Relaxed crystal structures

MgSn2O3 (R-3), relaxed in r2SCAN:
{"group": "R-3", "cell": {"a": 5.345, "c": 28.94}, "sites": [["Mg", "6c", 0, 0, 0.3444], ["Sn", "6c", 0, 0, 0.074], ["Sn", "6c", 0, 0, 0.243], ["O", "18f", 0.3656, 0.3334, 0.0414]]}

Mg3Nb2O8 (C2/c), relaxed in r2SCAN:
{"group": "C2/c", "cell": {"a": 19.33, "b": 5.898, "c": 5.115, "beta": 100.26}, "sites": [["Mg", "4e", 0, 0.1577, 0.25], ["Mg", "8f", 0.2493, 0.1203, 0.7261], ["Nb", "8f", 0.1152, 0.6786, 0.327], ["O", "8f", 0.058, 0.1201, 0.6275], ["O", "8f", 0.0706, 0.6077, 0.6238], ["O", "8f", 0.1897, 0.1408, 0.0183], ["O", "8f", 0.1874, 0.6136, 0.0699]]}
